Relaxed structures from a DFT study of these cases:
- tricarbonyl(2,3-dimethylbutadiene)ruthenium adsorbed on a full inhibitor layer of acetic acid (bound by AcOH → C2H3O2* + ½ H2; 5.6 per nm²) on bare TiN(100)
- the reaction Ru(dmbd)(CO)3 → Ru(dmbd)(CO)2* + CO* (Ru(dmbd)(CO)3 = tricarbonyl(2,3-dimethylbutadiene)ruthenium) at a full inhibitor layer of acetic acid (bound by AcOH → C2H3O2* + ½ H2; 5.6 per nm²) on bare TiN(100)
- the reaction [C2H3O2]* + Ru(dmbd)(CO)3 → [C2H3O2]Ru(dmbd)(CO)2* + CO (Ru(dmbd)(CO)3 = tricarbonyl(2,3-dimethylbutadiene)ruthenium) at a full inhibitor layer of acetic acid (bound by AcOH → C2H3O2* + ½ H2; 5.6 per nm²) on bare TiN(100)
- the reaction Ru(dmbd)(CO)3 → Ru(CO)3* + dmbd* (Ru(dmbd)(CO)3 = tricarbonyl(2,3-dimethylbutadiene)ruthenium) at a full inhibitor layer of acetic acid (bound by AcOH → C2H3O2* + ½ H2; 5.6 per nm²) on bare TiN(100)
- tricarbonyl(2,3-dimethylbutadiene)ruthenium adsorbed on a full inhibitor layer of acetic acid (bound by AcOH → C2H3O2* + ½ H2; 5.6 per nm²), less one molecule per cell, on bare TiN(100)
- the reaction Ru(dmbd)(CO)3 → Ru(dmbd)(CO)2* + CO* (Ru(dmbd)(CO)3 = tricarbonyl(2,3-dimethylbutadiene)ruthenium) at a full inhibitor layer of acetic acid (bound by AcOH → C2H3O2* + ½ H2; 5.6 per nm²), less one molecule per cell, on bare TiN(100)
- the reaction [C2H3O2]* + Ru(dmbd)(CO)3 → [C2H3O2]Ru(dmbd)(CO)2* + CO (Ru(dmbd)(CO)3 = tricarbonyl(2,3-dimethylbutadiene)ruthenium) at a full inhibitor layer of acetic acid (bound by AcOH → C2H3O2* + ½ H2; 5.6 per nm²), less one molecule per cell, on bare TiN(100)

They can include metastable forms and reference structures, such as a clean host or a free molecule. Learned potentials proposed many of the starting structures, and made any amorphous part.

A slab (C27H37N80O21RuTi80), relaxed in r2SCAN+rVV10 with the first 80 atoms held:
246
Lattice="13.3585 0 0 0 13.3585 0 0 0 27.5" pbc="T T F"
N 0 0 6
N 6.679 0 6
Ti 4.676 0.668 6
Ti 11.355 0.668 6
N 2.672 1.336 6
N 9.351 1.336 6
Ti 0.668 2.004 6
Ti 7.347 2.004 6
N 5.343 2.672 6
N 12.023 2.672 6
Ti 3.34 3.34 6
Ti 10.019 3.34 6
N 1.336 4.008 6
N 8.015 4.008 6
Ti 6.011 4.676 6
Ti 12.691 4.676 6
N 4.008 5.343 6
N 10.687 5.343 6
Ti 2.004 6.011 6
Ti 8.683 6.011 6
N 0 6.679 6
N 6.679 6.679 6
Ti 4.676 7.347 6
Ti 11.355 7.347 6
N 2.672 8.015 6
N 9.351 8.015 6
Ti 0.668 8.683 6
Ti 7.347 8.683 6
N 5.343 9.351 6
N 12.023 9.351 6
Ti 3.34 10.019 6
Ti 10.019 10.019 6
N 1.336 10.687 6
N 8.015 10.687 6
Ti 6.011 11.355 6
Ti 12.691 11.355 6
N 4.008 12.023 6
N 10.687 12.023 6
Ti 2.004 12.691 6
Ti 8.683 12.691 6
Ti 0 0 8.112
Ti 6.679 0 8.112
N 4.676 0.668 8.112
N 11.355 0.668 8.112
Ti 2.672 1.336 8.112
Ti 9.351 1.336 8.112
N 0.668 2.004 8.112
N 7.347 2.004 8.112
Ti 5.343 2.672 8.112
Ti 12.023 2.672 8.112
N 3.34 3.34 8.112
N 10.019 3.34 8.112
Ti 1.336 4.008 8.112
Ti 8.015 4.008 8.112
N 6.011 4.676 8.112
N 12.691 4.676 8.112
Ti 4.008 5.343 8.112
Ti 10.687 5.343 8.112
N 2.004 6.011 8.112
N 8.683 6.011 8.112
Ti 0 6.679 8.112
Ti 6.679 6.679 8.112
N 4.676 7.347 8.112
N 11.355 7.347 8.112
Ti 2.672 8.015 8.112
Ti 9.351 8.015 8.112
N 0.668 8.683 8.112
N 7.347 8.683 8.112
Ti 5.343 9.351 8.112
Ti 12.023 9.351 8.112
N 3.34 10.019 8.112
N 10.019 10.019 8.112
Ti 1.336 10.687 8.112
Ti 8.015 10.687 8.112
N 6.011 11.355 8.112
N 12.691 11.355 8.112
Ti 4.008 12.023 8.112
Ti 10.687 12.023 8.112
N 2.004 12.691 8.112
N 8.683 12.691 8.112
Ti 11.364 0.646 10.237
Ti 4.673 0.669 10.218
N 9.355 1.333 10.242
Ti 0.676 2.002 10.223
Ti 7.344 2 10.218
N 5.343 2.673 10.239
N 12.02 2.671 10.249
Ti 3.339 3.35 10.217
Ti 10.01 3.36 10.245
Ti 6.019 4.678 10.212
Ti 12.694 4.689 10.244
Ti 1.999 6.012 10.226
Ti 8.681 6.001 10.23
Ti 11.356 7.336 10.23
Ti 4.665 7.356 10.224
Ti 0.668 8.685 10.226
Ti 7.347 8.678 10.225
Ti 3.345 10.023 10.233
Ti 10.017 10.019 10.221
Ti 6.013 11.355 10.216
Ti 12.693 11.358 10.218
Ti 2.006 12.698 10.221
Ti 8.68 12.674 10.232
N 0.004 0.001 10.257
N 6.681 -0.001 10.251
N 2.674 1.343 10.251
N 1.333 4.008 10.26
N 8.014 4.002 10.262
N 4.007 5.349 10.252
N 10.686 5.343 10.269
N 0.001 6.683 10.261
N 6.676 6.68 10.254
N 2.668 8.02 10.26
N 9.351 8.008 10.256
N 12.021 9.35 10.254
N 5.344 9.352 10.258
N 1.341 10.69 10.251
N 8.014 10.68 10.253
N 4.009 12.025 10.255
N 10.685 12.017 10.256
Ti 9.359 1.321 12.239
Ti 12.018 2.668 12.246
N 6.005 4.676 12.241
N 6.013 11.358 12.244
N 12.695 11.356 12.245
N 4.669 0.701 12.28
N 0.645 1.992 12.299
N 7.362 1.974 12.294
Ti 5.348 2.666 12.332
N 3.362 3.36 12.285
N 2.014 5.991 12.292
N 8.65 5.989 12.307
N 4.657 7.379 12.285
N 11.379 7.363 12.29
N 7.356 8.648 12.289
N 0.657 8.716 12.293
N 9.992 10 12.286
N 2.042 12.712 12.276
N 11.358 0.665 12.384
Ti 2.672 1.363 12.358
N 10.014 3.329 12.398
Ti 1.338 4.004 12.376
Ti 8 3.989 12.379
N 12.69 4.668 12.374
Ti 4.012 5.344 12.355
Ti 10.675 5.339 12.395
Ti 0.005 6.681 12.379
Ti 6.67 6.668 12.361
Ti 2.662 8.029 12.376
Ti 9.337 8 12.365
Ti 5.343 9.361 12.37
Ti 12.018 9.362 12.356
N 3.347 10.028 12.361
Ti 1.349 10.691 12.355
Ti 8.019 10.679 12.365
Ti 4.017 12.046 12.366
Ti 10.683 12.017 12.369
N 8.684 12.687 12.369
Ti 0.004 13.348 12.371
Ti 6.684 13.354 12.36
O 5.573 2.827 14.346
O 2.598 1.709 14.399
O 1.538 3.693 14.395
O 7.571 3.854 14.427
O 4.295 5.574 14.385
O 10.583 5.751 14.414
O 6.297 6.593 14.386
O 0.313 6.864 14.389
O 9.531 7.737 14.374
O 2.329 7.861 14.397
O 5.703 9.509 14.395
O 11.875 9.686 14.379
O 7.728 10.482 14.37
O 1.291 11.002 14.371
O 10.859 11.692 14.388
O 4.32 12.282 14.39
O 0.315 13.018 14.365
O 6.35 13.248 14.378
H 9.054 2.015 14.831
C 5.215 6.247 14.94
C 10.218 6.838 14.946
C 0.941 12.076 14.935
C 2.168 2.752 14.966
C 6.512 3.41 14.958
C 1.324 7.354 14.973
C 6.748 9.941 14.959
C 11.391 10.698 14.964
C 5.3 12.844 14.958
H 9.595 0.454 15.503
H 11.896 0.519 15.474
H 12.831 2.073 15.569
C 9.432 1.509 15.73
C 11.956 1.516 15.887
C 10.713 2.17 16.146
H 11.38 7.966 16.247
C 4.977 6.712 16.345
C 10.672 7.141 16.34
H 4.5 7.692 16.256
C 2.426 2.931 16.433
C 6.321 3.564 16.442
H 9.123 4.673 16.442
C 6.867 9.78 16.447
C 1.315 12.277 16.369
H 2.183 12.942 16.375
C 5.205 13.084 16.436
H 8.638 1.592 16.472
H 3.075 3.803 16.541
H 12.87 3.841 16.456
C 1.336 7.288 16.472
C 11.445 10.739 16.462
H 4.76 0.716 16.567
H 7.4 8.842 16.624
H 5.259 3.624 16.666
H 6.849 4.433 16.821
H 1.694 6.294 16.756
H 11.167 6.286 16.786
H 1.584 11.335 16.842
H 11.675 11.75 16.792
H 2.895 2.056 16.874
H 6.713 2.673 16.939
C 10.77 3.399 16.868
H 4.298 6.046 16.874
H 5.913 6.831 16.885
H 0.326 7.398 16.863
H 2.004 8.037 16.891
H 5.888 9.719 16.917
H 12.177 10.035 16.851
H 10.455 10.486 16.852
H 7.459 10.589 16.87
H 4.56 12.349 16.914
H 0.512 12.78 16.904
H 6.195 13.093 16.89
H 1.495 3.155 16.953
H 9.838 7.483 16.953
C 12.092 3.854 17.213
C 9.535 4.127 17.295
H 8.77 3.442 17.656
H 12.149 4.703 17.887
Ru 11.76 1.861 18.089
H 9.761 4.837 18.091
C 10.804 0.262 18.516
C 0.178 1.386 18.633
O 10.158 12.714 18.799
O 1.233 1.114 18.992
C 11.224 2.646 19.735
O 10.893 3.169 20.7

A slab (C18H27N80O18Ti80), relaxed in r2SCAN+rVV10 with the first 80 atoms held:
223
Lattice="13.3585 0 0 0 13.3585 0 0 0 25" pbc="T T F"
N 0 0 6
N 6.679 0 6
Ti 4.676 0.668 6
Ti 11.355 0.668 6
N 2.672 1.336 6
N 9.351 1.336 6
Ti 0.668 2.004 6
Ti 7.347 2.004 6
N 5.343 2.672 6
N 12.023 2.672 6
Ti 3.34 3.34 6
Ti 10.019 3.34 6
N 1.336 4.008 6
N 8.015 4.008 6
Ti 6.011 4.676 6
Ti 12.691 4.676 6
N 4.008 5.343 6
N 10.687 5.343 6
Ti 2.004 6.011 6
Ti 8.683 6.011 6
N 0 6.679 6
N 6.679 6.679 6
Ti 4.676 7.347 6
Ti 11.355 7.347 6
N 2.672 8.015 6
N 9.351 8.015 6
Ti 0.668 8.683 6
Ti 7.347 8.683 6
N 5.343 9.351 6
N 12.023 9.351 6
Ti 3.34 10.019 6
Ti 10.019 10.019 6
N 1.336 10.687 6
N 8.015 10.687 6
Ti 6.011 11.355 6
Ti 12.691 11.355 6
N 4.008 12.023 6
N 10.687 12.023 6
Ti 2.004 12.691 6
Ti 8.683 12.691 6
Ti 0 0 8.112
Ti 6.679 0 8.112
N 4.676 0.668 8.112
N 11.355 0.668 8.112
Ti 2.672 1.336 8.112
Ti 9.351 1.336 8.112
N 0.668 2.004 8.112
N 7.347 2.004 8.112
Ti 5.343 2.672 8.112
Ti 12.023 2.672 8.112
N 3.34 3.34 8.112
N 10.019 3.34 8.112
Ti 1.336 4.008 8.112
Ti 8.015 4.008 8.112
N 6.011 4.676 8.112
N 12.691 4.676 8.112
Ti 4.008 5.343 8.112
Ti 10.687 5.343 8.112
N 2.004 6.011 8.112
N 8.683 6.011 8.112
Ti 0 6.679 8.112
Ti 6.679 6.679 8.112
N 4.676 7.347 8.112
N 11.355 7.347 8.112
Ti 2.672 8.015 8.112
Ti 9.351 8.015 8.112
N 0.668 8.683 8.112
N 7.347 8.683 8.112
Ti 5.343 9.351 8.112
Ti 12.023 9.351 8.112
N 3.34 10.019 8.112
N 10.019 10.019 8.112
Ti 1.336 10.687 8.112
Ti 8.015 10.687 8.112
N 6.011 11.355 8.112
N 12.691 11.355 8.112
Ti 4.008 12.023 8.112
Ti 10.687 12.023 8.112
N 2.004 12.691 8.112
N 8.683 12.691 8.112
Ti 11.365 0.643 10.233
Ti 4.672 0.671 10.223
N 9.354 1.331 10.238
Ti 0.68 2.002 10.22
Ti 7.338 1.999 10.214
N 5.343 2.673 10.248
N 12.022 2.671 10.241
Ti 3.344 3.35 10.223
Ti 10.012 3.36 10.229
Ti 6.02 4.676 10.213
Ti 12.698 4.691 10.24
Ti 2.001 6.013 10.227
Ti 8.682 6.003 10.224
Ti 11.357 7.338 10.23
Ti 4.665 7.356 10.223
Ti 0.666 8.688 10.23
Ti 7.347 8.678 10.226
Ti 3.34 10.025 10.234
Ti 10.016 10.016 10.225
Ti 6.011 11.354 10.216
Ti 12.69 11.357 10.22
Ti 2.003 12.699 10.225
Ti 8.676 12.669 10.231
N 0.003 0.001 10.256
N 2.675 1.343 10.255
N 1.336 4.009 10.26
N 8.015 4.001 10.254
N 4.009 5.349 10.253
N 10.689 5.344 10.262
N 0.003 6.684 10.263
N 6.676 6.68 10.253
N 2.667 8.021 10.26
N 9.351 8.008 10.258
N 12.02 9.35 10.257
N 5.342 9.352 10.256
N 1.338 10.692 10.257
N 8.013 10.679 10.255
N 4.007 12.026 10.256
N 10.683 12.016 10.258
N 6.679 13.356 10.253
Ti 9.356 1.319 12.224
Ti 12.017 2.671 12.229
N 6.014 4.674 12.244
N 6.012 11.356 12.246
N 4.67 0.704 12.285
N 0.645 1.995 12.295
N 7.364 1.97 12.285
N 3.369 3.361 12.293
N 2.017 5.992 12.294
N 8.654 5.988 12.296
N 4.659 7.377 12.288
N 11.378 7.359 12.294
N 7.355 8.646 12.289
N 0.655 8.72 12.296
N 9.989 9.994 12.287
N 12.688 11.359 12.25
N 2.034 12.716 12.289
Ti 13.354 0.001 12.371
N 11.352 0.668 12.38
Ti 2.675 1.36 12.365
Ti 5.359 2.677 12.352
N 10.021 3.325 12.367
Ti 1.339 4.004 12.374
Ti 8.018 3.991 12.365
N 12.691 4.669 12.374
Ti 4.013 5.348 12.356
Ti 10.687 5.34 12.382
Ti 0.008 6.678 12.382
Ti 6.671 6.665 12.359
Ti 2.663 8.034 12.376
Ti 9.343 7.992 12.367
Ti 5.341 9.356 12.364
Ti 12.021 9.359 12.363
N 3.341 10.032 12.364
Ti 1.342 10.707 12.368
Ti 8.013 10.672 12.366
Ti 4.012 12.04 12.367
Ti 10.684 12.018 12.376
N 8.68 12.686 12.365
Ti 6.679 13.35 12.363
O 2.59 1.705 14.401
O 5.668 2.833 14.391
O 1.539 3.694 14.39
O 7.709 3.78 14.386
O 4.304 5.557 14.379
O 10.513 5.677 14.392
O 6.319 6.554 14.388
O 0.308 6.899 14.391
O 9.479 7.675 14.396
O 2.322 7.899 14.396
O 5.685 9.497 14.388
O 11.813 9.645 14.388
O 7.715 10.466 14.382
O 1.21 11.046 14.386
O 10.787 11.644 14.393
O 4.305 12.267 14.382
O 0.213 13.059 14.387
O 6.33 13.243 14.388
C 5.247 6.181 14.946
C 2.155 2.75 14.964
C 6.7 3.28 14.965
C 9.999 6.675 14.972
C 1.277 7.474 14.966
C 6.72 9.941 14.96
C 11.178 10.582 14.954
C 0.775 12.083 14.962
C 5.272 12.845 14.956
C 2.438 2.921 16.429
C 5.05 6.559 16.385
H 4.58 7.547 16.373
C 1.146 7.719 16.441
H 9.871 9.842 16.403
C 10.816 10.392 16.399
C 5.129 13.112 16.426
H 4.56 0.683 16.521
C 6.762 3.203 16.465
H 3.416 3.405 16.498
C 10.045 6.683 16.472
C 6.792 9.82 16.456
C 0.906 12.147 16.457
H 0.674 8.699 16.554
H 7.471 2.416 16.738
H 7.318 8.888 16.683
H 10.993 7.139 16.77
H 1.736 11.528 16.789
H 1.028 13.179 16.778
H 2.492 1.959 16.935
H 5.79 2.967 16.892
H 1.699 3.571 16.891
H 7.148 4.141 16.865
H 10.021 5.666 16.856
H 4.379 5.863 16.886
H 6.002 6.638 16.906
H 0.507 6.968 16.899
H 9.23 7.278 16.881
H 2.122 7.754 16.919
H 5.796 9.768 16.89
H 11.562 9.789 16.914
H 7.364 10.646 16.877
H 10.663 11.349 16.893
H 13.342 11.764 16.902
H 4.561 12.315 16.905
H 6.1 13.246 16.897

A slab (C27H37N80O21RuTi80), relaxed in r2SCAN+rVV10 with the first 80 atoms held:
246
Lattice="13.3585 0 0 0 13.3585 0 0 0 27.5" pbc="T T F"
N 0 0 6
N 6.679 0 6
Ti 4.676 0.668 6
Ti 11.355 0.668 6
N 2.672 1.336 6
N 9.351 1.336 6
Ti 0.668 2.004 6
Ti 7.347 2.004 6
N 5.343 2.672 6
N 12.023 2.672 6
Ti 3.34 3.34 6
Ti 10.019 3.34 6
N 1.336 4.008 6
N 8.015 4.008 6
Ti 6.011 4.676 6
Ti 12.691 4.676 6
N 4.008 5.343 6
N 10.687 5.343 6
Ti 2.004 6.011 6
Ti 8.683 6.011 6
N 0 6.679 6
N 6.679 6.679 6
Ti 4.676 7.347 6
Ti 11.355 7.347 6
N 2.672 8.015 6
N 9.351 8.015 6
Ti 0.668 8.683 6
Ti 7.347 8.683 6
N 5.343 9.351 6
N 12.023 9.351 6
Ti 3.34 10.019 6
Ti 10.019 10.019 6
N 1.336 10.687 6
N 8.015 10.687 6
Ti 6.011 11.355 6
Ti 12.691 11.355 6
N 4.008 12.023 6
N 10.687 12.023 6
Ti 2.004 12.691 6
Ti 8.683 12.691 6
Ti 0 0 8.112
Ti 6.679 0 8.112
N 4.676 0.668 8.112
N 11.355 0.668 8.112
Ti 2.672 1.336 8.112
Ti 9.351 1.336 8.112
N 0.668 2.004 8.112
N 7.347 2.004 8.112
Ti 5.343 2.672 8.112
Ti 12.023 2.672 8.112
N 3.34 3.34 8.112
N 10.019 3.34 8.112
Ti 1.336 4.008 8.112
Ti 8.015 4.008 8.112
N 6.011 4.676 8.112
N 12.691 4.676 8.112
Ti 4.008 5.343 8.112
Ti 10.687 5.343 8.112
N 2.004 6.011 8.112
N 8.683 6.011 8.112
Ti 0 6.679 8.112
Ti 6.679 6.679 8.112
N 4.676 7.347 8.112
N 11.355 7.347 8.112
Ti 2.672 8.015 8.112
Ti 9.351 8.015 8.112
N 0.668 8.683 8.112
N 7.347 8.683 8.112
Ti 5.343 9.351 8.112
Ti 12.023 9.351 8.112
N 3.34 10.019 8.112
N 10.019 10.019 8.112
Ti 1.336 10.687 8.112
Ti 8.015 10.687 8.112
N 6.011 11.355 8.112
N 12.691 11.355 8.112
Ti 4.008 12.023 8.112
Ti 10.687 12.023 8.112
N 2.004 12.691 8.112
N 8.683 12.691 8.112
Ti 4.676 0.667 10.212
Ti 0.649 2.011 10.25
Ti 7.352 1.999 10.219
N 5.344 2.671 10.234
N 12.019 2.671 10.224
Ti 3.338 3.346 10.212
Ti 6.014 4.678 10.207
Ti 1.999 6.015 10.225
Ti 8.684 5.997 10.229
Ti 11.362 7.339 10.229
Ti 4.668 7.358 10.222
Ti 0.669 8.696 10.226
Ti 7.35 8.674 10.225
Ti 3.342 10.023 10.233
Ti 10.015 10.01 10.22
Ti 6.011 11.35 10.214
Ti 12.688 11.364 10.219
Ti 2.005 12.701 10.221
Ti 8.683 12.679 10.232
N 6.68 13.354 10.25
N -0.001 0.005 10.267
Ti 11.363 0.678 10.265
N 2.669 1.343 10.25
N 9.355 1.332 10.25
Ti 10.033 3.338 10.275
N 1.333 4.009 10.263
N 8.018 4 10.263
Ti 12.685 4.662 10.276
N 10.688 5.339 10.271
N 4.007 5.35 10.25
N 0.002 6.681 10.259
N 6.678 6.678 10.251
N 2.668 8.021 10.258
N 9.353 8.005 10.26
N 5.344 9.351 10.257
N 12.022 9.352 10.254
N 1.339 10.695 10.254
N 8.014 10.68 10.252
N 4.006 12.024 10.251
N 10.685 12.023 10.257
N 6.006 4.674 12.237
N 6.011 11.353 12.245
N 4.669 0.696 12.271
Ti 9.338 1.305 12.297
N 0.678 1.988 12.304
N 7.344 1.97 12.276
Ti 5.343 2.671 12.325
N 3.371 3.359 12.271
N 2.022 5.996 12.288
N 8.653 5.988 12.312
N 4.661 7.377 12.286
N 11.382 7.365 12.287
N 7.359 8.644 12.288
N 0.659 8.723 12.295
N 9.993 9.996 12.283
N 12.692 11.362 12.251
N 2.035 12.717 12.286
N 8.673 12.669 12.346
N 11.35 0.643 12.38
Ti 2.668 1.355 12.36
Ti 12.022 2.683 12.358
N 9.983 3.341 12.379
Ti 1.358 4.007 12.377
Ti 8.003 3.985 12.386
N 12.708 4.711 12.363
Ti 10.668 5.344 12.395
Ti 4.02 5.355 12.352
Ti 0.009 6.68 12.375
Ti 6.676 6.665 12.355
Ti 2.664 8.036 12.373
Ti 9.343 7.995 12.375
Ti 5.344 9.357 12.369
Ti 12.022 9.366 12.357
N 3.345 10.028 12.361
Ti 1.344 10.702 12.361
Ti 8.018 10.676 12.362
Ti 4.012 12.04 12.359
Ti 10.686 12.021 12.372
Ti 6.669 13.346 12.355
Ti -0.001 13.351 12.39
O 5.58 2.78 14.337
O 2.643 1.721 14.405
O 1.67 3.749 14.388
O 7.604 3.749 14.421
O 4.331 5.546 14.385
O 10.616 5.732 14.403
O 6.338 6.558 14.373
O 0.339 6.851 14.396
O 9.586 7.727 14.405
O 2.353 7.851 14.389
O 5.714 9.479 14.397
O 11.859 9.685 14.38
O 7.741 10.452 14.372
O 1.267 11.038 14.375
O 10.818 11.677 14.385
O 4.301 12.247 14.376
O 0.279 13.054 14.423
O 6.328 13.22 14.379
C 12.191 3.017 14.452
O 9.161 1.202 14.552
C 2.322 2.817 14.944
C 5.29 6.15 14.949
C 10.3 6.831 14.945
C 6.596 3.205 14.959
C 1.366 7.315 14.969
C 6.78 9.87 14.954
C 11.291 10.657 14.959
C 0.928 12.106 14.957
C 5.295 12.776 14.954
C 9.672 1.799 15.409
O 12.384 3.362 15.541
H 11.684 7.854 16.1
H 3.755 3.61 16.219
C 2.804 3.086 16.339
C 10.888 7.131 16.29
C 5.154 6.447 16.414
C 6.953 9.599 16.421
C 11.136 10.583 16.45
C 1.324 12.251 16.4
C 6.58 3.038 16.452
C 1.447 7.185 16.463
H 4.63 7.404 16.487
H 7.545 8.683 16.502
C 5.223 12.883 16.451
H 2.136 11.565 16.629
H 1.625 13.281 16.59
H 4.476 0.284 16.693
H 11.314 6.237 16.738
H 2.092 6.329 16.677
H 10.197 10.06 16.65
H 12.412 0.459 16.764
H 5.684 2.51 16.762
H 7.468 2.485 16.764
Ru 10.53 2.638 16.827
C 9.531 4.234 16.837
H 2.981 2.165 16.892
H 2.114 3.74 16.868
H 6.633 4.014 16.934
H 4.55 5.691 16.915
H 6.131 6.544 16.882
H 0.466 7.001 16.894
H 10.15 7.587 16.949
H 1.909 8.072 16.894
H 5.995 9.443 16.911
H 11.948 10.015 16.901
H 7.509 10.409 16.891
H 11.072 11.58 16.873
H 4.878 11.939 16.872
H 6.185 13.169 16.87
O 8.836 5.138 17.001
H 0.469 12.024 17.041
C 11.634 0.832 17.421
H 0.593 2.01 17.55
H 10.867 0.113 17.681
C 11.979 1.874 18.338
C 0.04 2.344 18.425
H 0.124 3.429 18.492
C 9.588 2.086 18.621
H 9.371 1.021 18.657
C 10.919 2.554 18.991
H 8.761 2.692 18.982
H 0.523 1.914 19.308
H 12.025 4.244 19.783
H 10.268 4.366 19.921
C 11.112 3.677 19.964
H 11.162 3.288 20.986
